Relaxed crystal structures

NaFe3(SO4)2(OH)6 (R-3m), relaxed in r2SCAN+rVV10:
{"group": "R-3m", "cell": {"a": 7.298, "c": 16.255}, "sites": [["Na", "3a", 0, 0, 0], ["Fe", "9d", 0.5, 0, 0.5], ["H", "18h", 0.1355, 0.8645, 0.5552], ["S", "6c", 0, 0, 0.3154], ["O", "6c", 0, 0, 0.406], ["O", "18h", 0.1109, 0.8891, 0.7143], ["O", "18h", 0.1253, 0.8747, 0.1324]]}

MgSO3·6H2O (R3), relaxed in r2SCAN+rVV10:
{"group": "R3", "cell": {"a": 8.728, "c": 9}, "sites": [["Mg", "3a", 0, 0, 0], ["S", "3a", 0, 0, 0.5055], ["O", "9b", 0.1275, 0.1799, 0.4329], ["O", "9b", 0.1899, 0.1909, 0.144], ["O", "9b", 0.0024, 0.2015, 0.882], ["H", "9b", 0.1562, 0.1822, 0.2506], ["H", "9b", 0.2501, 0.319, 0.1223], ["H", "9b", 0.111, 0.2984, 0.8397], ["H", "9b", 0.9024, 0.2065, 0.8369]]}

KLiS·3H2O (R3), relaxed in r2SCAN+rVV10:
{"group": "R3", "cell": {"a": 5.885, "c": 14.398}, "sites": [["S", "3a", 0, 0, 0], ["Li", "3a", 0, 0, 0.1648], ["K", "3a", 0, 0, 0.4182], ["O", "9b", 0.1954, 0.3266, 0.231], ["H", "9b", 0.3441, 0.3385, 0.2685], ["H", "9b", 0.0866, 0.3696, 0.27]]}

BaS·8H2O (Amm2), relaxed in r2SCAN+rVV10:
{"group": "Amm2", "cell": {"a": 4.518, "b": 4.409, "c": 21.022}, "sites": [["Ba", "2a", 0, 0, 0], ["S", "2b", 0.5, 0, 0.4516], ["O", "2b", 0.5, 0, 0.0841], ["H", "4e", 0.5, 0.1776, 0.1121], ["O", "2a", 0, 0, 0.5919], ["H", "4d", 0, 0.1722, 0.6216], ["O", "2b", 0.5, 0, 0.6735], ["H", "4c", 0.3285, 0, 0.7021], ["O", "2a", 0, 0, 0.1718], ["H", "4c", 0.1722, 0, 0.2002], ["O", "2a", 0, 0, 0.7579], ["H", "4d", 0, 0.1722, 0.7875], ["O", "2b", 0.5, 0, 0.2552], ["H", "4e", 0.5, 0.1761, 0.2831], ["O", "2a", 0, 0, 0.3433], ["H", "4c", 0.1694, 0, 0.3731], ["O", "2b", 0.5, 0, 0.8485], ["H", "4e", 0.5, 0.1724, 0.8791]]}

BaS·8H2O (Amm2), relaxed in r2SCAN:
{"group": "Amm2", "cell": {"a": 4.548, "b": 4.439, "c": 21.328}, "sites": [["Ba", "2a", 0, 0, 0], ["S", "2b", 0.5, 0, 0.4519], ["O", "2b", 0.5, 0, 0.0842], ["H", "4e", 0.5, 0.1758, 0.1119], ["O", "2a", 0, 0, 0.5927], ["H", "4d", 0, 0.1709, 0.6218], ["O", "2b", 0.5, 0, 0.6742], ["H", "4c", 0.3302, 0, 0.7023], ["O", "2a", 0, 0, 0.1724], ["H", "4c", 0.1705, 0, 0.2003], ["O", "2a", 0, 0, 0.7589], ["H", "4d", 0, 0.1708, 0.788], ["O", "2b", 0.5, 0, 0.2559], ["H", "4e", 0.5, 0.1744, 0.2834], ["O", "2a", 0, 0, 0.3441], ["H", "4c", 0.168, 0, 0.3734], ["O", "2b", 0.5, 0, 0.8497], ["H", "4e", 0.5, 0.1712, 0.8796]]}

BaS·6H2O (Pmm2), relaxed in r2SCAN+rVV10:
{"group": "Pmm2", "cell": {"a": 4.473, "b": 4.395, "c": 8.808}, "sites": [["Ba", "1a", 0, 0, 0], ["S", "1d", 0.5, 0.5, 0.884], ["O", "1c", 0.5, 0, 0.2009], ["H", "2h", 0.5, 0.1776, 0.268], ["O", "1b", 0, 0.5, 0.2238], ["H", "2g", 0, 0.3265, 0.2942], ["O", "1d", 0.5, 0.5, 0.4126], ["H", "2f", 0.3273, 0.5, 0.4795], ["O", "1a", 0, 0, 0.4189], ["H", "2e", 0.1711, 0, 0.4889], ["O", "1b", 0, 0.5, 0.6398], ["H", "2f", 0.1704, 0.5, 0.7121], ["O", "1c", 0.5, 0, 0.6208], ["H", "2h", 0.5, 0.1727, 0.6929]]}

RaS·2H2O (P4mm), relaxed in r2SCAN+rVV10:
{"group": "P4mm", "cell": {"a": 4.5, "c": 5.161}, "sites": [["Ra", "1a", 0, 0, 0], ["S", "1b", 0.5, 0.5, 0.7794], ["O", "2c", 0.5, 0, 0.3569], ["H", "4f", 0.1717, 0.5, 0.4788]]}

RaS·8H2O (Amm2), relaxed in r2SCAN+rVV10:
{"group": "Amm2", "cell": {"a": 4.608, "b": 4.489, "c": 20.83}, "sites": [["Ra", "2a", 0, 0, 0], ["S", "2b", 0.5, 0, 0.4497], ["O", "2b", 0.5, 0, 0.0878], ["H", "4e", 0.5, 0.1747, 0.1161], ["O", "2a", 0, 0, 0.5951], ["H", "4d", 0, 0.1697, 0.6248], ["O", "2b", 0.5, 0, 0.6754], ["H", "4c", 0.3314, 0, 0.7041], ["O", "2a", 0, 0, 0.1735], ["H", "4c", 0.1691, 0, 0.2021], ["O", "2a", 0, 0, 0.7581], ["H", "4d", 0, 0.1696, 0.7878], ["O", "2b", 0.5, 0, 0.2554], ["H", "4e", 0.5, 0.1729, 0.2836], ["O", "2a", 0, 0, 0.3427], ["H", "4c", 0.1671, 0, 0.3726], ["O", "2b", 0.5, 0, 0.8479], ["H", "4e", 0.5, 0.1704, 0.8786]]}

RaS·8H2O (P4), relaxed in r2SCAN+rVV10:
{"group": "P4", "cell": {"a": 6.896, "c": 5.131}, "sites": [["Ra", "1a", 0, 0, 0], ["S", "1b", 0.5, 0.5, -0.0084], ["O", "4d", 0.3308, 0.1344, 0.2963], ["H", "4d", 0.3975, 0.2383, 0.1977], ["H", "4d", 0.275, 0.2033, 0.4463], ["O", "4d", 0.3185, 0.8445, 0.6972], ["H", "4d", 0.3896, 0.7361, 0.7874], ["H", "4d", 0.4063, 0.8959, 0.5663]]}

RaS·8H2O (P2), relaxed in r2SCAN+rVV10:
{"group": "P2", "cell": {"a": 5.849, "b": 6.402, "c": 6.405, "beta": 89.72}, "sites": [["Ra", "1a", 0, 0, 0], ["S", "1b", 0, 0.5025, 0.5], ["O", "2e", 0.2955, 0.3302, 0.1399], ["H", "2e", 0.2083, 0.3934, 0.2583], ["H", "2e", 0.3205, 0.446, 0.0425], ["O", "2e", 0.2953, 0.8657, 0.3316], ["H", "2e", 0.2073, 0.7476, 0.3941], ["H", "2e", 0.3214, 0.962, 0.448], ["O", "2e", 0.3066, 0.674, 0.8547], ["H", "2e", 0.2189, 0.615, 0.7356], ["H", "2e", 0.4447, 0.7341, 0.7916], ["O", "2e", 0.3059, 0.1495, 0.6754], ["H", "2e", 0.2188, 0.2683, 0.6148], ["H", "2e", 0.4443, 0.2125, 0.7338]]}
